Relaxed structures: C2/m Nb2Se(001) on P63/mmc Re(10-10)

2 cells of Nb2Se(001) on 4 of Re(10-10), with [1-10] along [2-42-3]; the film is strained by +4.1% and −1.9% in the plane and −0.7% along its normal. The learned potential PET-MAD placed the film on the substrate, for up to three pairs of terminations. DFT then relaxed up to 6 Å on each side of the interface, with the rest of the substrate held and the rest of the film rigid, and the same atoms of each slab alone.

The interface (32 Nb, 40 Re and 16 Se atoms), relaxed in r2SCAN+rVV10:
88
Lattice="5.502 4.4478 0 -5.502 4.4478 0 0 0 43.2" pbc="T T F"
Re -2.75 3.332 7.476
Re 0.001 3.332 7.476
Re 2.752 3.332 7.476
Re 0.001 7.78 7.476
Re -4.128 5.558 8.119
Re -1.377 5.558 8.119
Re 1.374 5.558 8.119
Re 4.125 5.558 8.119
Re -1.376 3.332 9.699
Re 1.375 3.332 9.699
Re -1.376 7.78 9.699
Re 1.375 7.78 9.699
Re 0 1.11 10.511
Re -2.751 5.558 10.511
Re 0 5.558 10.511
Re 2.751 5.558 10.511
Re -2.751 3.336 12.118
Re 0 3.336 12.118
Re 2.751 3.336 12.118
Re 0 7.784 12.118
Re -1.374 1.128 12.897
Re 1.378 1.114 12.898
Re -1.376 5.558 12.903
Re 1.376 5.562 12.894
Re -1.379 3.332 14.487
Re 1.363 3.353 14.508
Re 4.123 3.352 14.495
Re 1.361 7.78 14.495
Re 0.012 1.086 15.295
Re 2.722 5.548 15.262
Re -2.755 5.595 15.292
Re -0.017 5.593 15.285
Re 0.032 3.296 16.833
Re 2.794 3.331 16.826
Re -2.724 3.391 16.81
Re 0.02 7.809 16.923
Re -1.416 1.19 17.534
Re -1.356 5.498 17.574
Re 1.376 5.526 17.607
Re -4.089 5.568 17.68
Nb -3.378 3.088 19.451
Se -0.405 6.736 19.71
Nb -0.407 0.435 19.759
Se 2.437 4.758 19.854
Se -0.798 3.289 20.203
Se -3.454 5.714 20.177
Nb 3.333 3.025 21.806
Nb 0.594 5.247 21.824
Nb 3.381 6.046 22.046
Nb 0.674 8.234 22.033
Nb -2.144 4.471 22.142
Nb 0.576 2.247 22.166
Nb 2.003 4.175 24.089
Nb -0.748 6.396 24.084
Nb 4.719 4.822 24.242
Nb 1.968 7.046 24.242
Nb -0.731 3.42 24.466
Nb -3.482 5.644 24.466
Se 3.357 3.075 26.045
Se 0.606 5.299 26.045
Se 0.242 1.714 26.431
Se -2.509 3.938 26.431
Nb 3.167 5.725 26.582
Nb 0.416 7.949 26.582
Nb -0.308 1.029 28.897
Nb -3.059 3.253 28.897
Se 2.614 5.044 29.046
Se -0.136 7.268 29.046
Se -0.5 3.682 29.433
Se -3.25 5.906 29.433
Nb 3.588 3.341 31.015
Nb 0.837 5.565 31.015
Nb -1.858 1.939 31.235
Nb -4.609 4.163 31.235
Nb 0.856 2.597 31.401
Nb -1.895 4.821 31.401
Nb 2.223 4.492 33.308
Nb -0.528 6.716 33.308
Nb -0.527 0.747 33.486
Nb -3.278 2.971 33.486
Nb -0.458 3.779 33.728
Nb -3.209 6.002 33.728
Se 3.586 3.404 35.323
Se 0.835 5.628 35.323
Nb 3.413 6.073 35.507
Nb 0.662 8.297 35.507
Se 0.486 2.059 35.744
Se -2.265 4.283 35.744

The strained slab of C2/m Nb2Se(001) alone (32 Nb and 16 Se atoms), relaxed in r2SCAN+rVV10:
48
Lattice="5.502 4.4478 0 -5.502 4.4478 0 0 0 30.24" pbc="T T F"
Se 2.286 4.736 7.131
Se -0.465 6.959 7.131
Nb -0.66 0.702 7.391
Nb -3.412 2.927 7.391
Se -0.822 3.394 7.541
Se -3.572 5.619 7.541
Nb 3.234 3.008 9.194
Nb 0.483 5.232 9.193
Nb 3.313 6.053 9.41
Nb 0.562 8.277 9.41
Nb 0.538 2.299 9.56
Nb -2.213 4.523 9.56
Nb 1.958 4.223 11.461
Nb -0.793 6.447 11.461
Nb 4.666 4.867 11.63
Nb 1.915 7.091 11.63
Nb -0.785 3.465 11.853
Nb -3.536 5.689 11.853
Se 3.303 3.119 13.433
Se 0.553 5.343 13.433
Se 0.189 1.759 13.819
Se -2.562 3.983 13.819
Nb 3.113 5.77 13.97
Nb 0.362 7.994 13.97
Nb -0.362 1.074 16.285
Nb -3.113 3.298 16.285
Se 2.561 5.089 16.433
Se -0.19 7.313 16.433
Se -0.553 3.727 16.82
Se -3.304 5.951 16.82
Nb 3.535 3.386 18.403
Nb 0.784 5.61 18.403
Nb -1.911 1.984 18.623
Nb -4.662 4.208 18.623
Nb 0.802 2.642 18.788
Nb -1.949 4.866 18.788
Nb 2.17 4.537 20.695
Nb -0.581 6.761 20.695
Nb -0.58 0.792 20.873
Nb -3.331 3.016 20.873
Nb -0.512 3.823 21.115
Nb -3.263 6.047 21.115
Se 3.532 3.449 22.71
Se 0.781 5.673 22.71
Nb 3.36 6.118 22.894
Nb 0.609 8.342 22.894
Se 0.433 2.104 23.131
Se -2.318 4.328 23.131
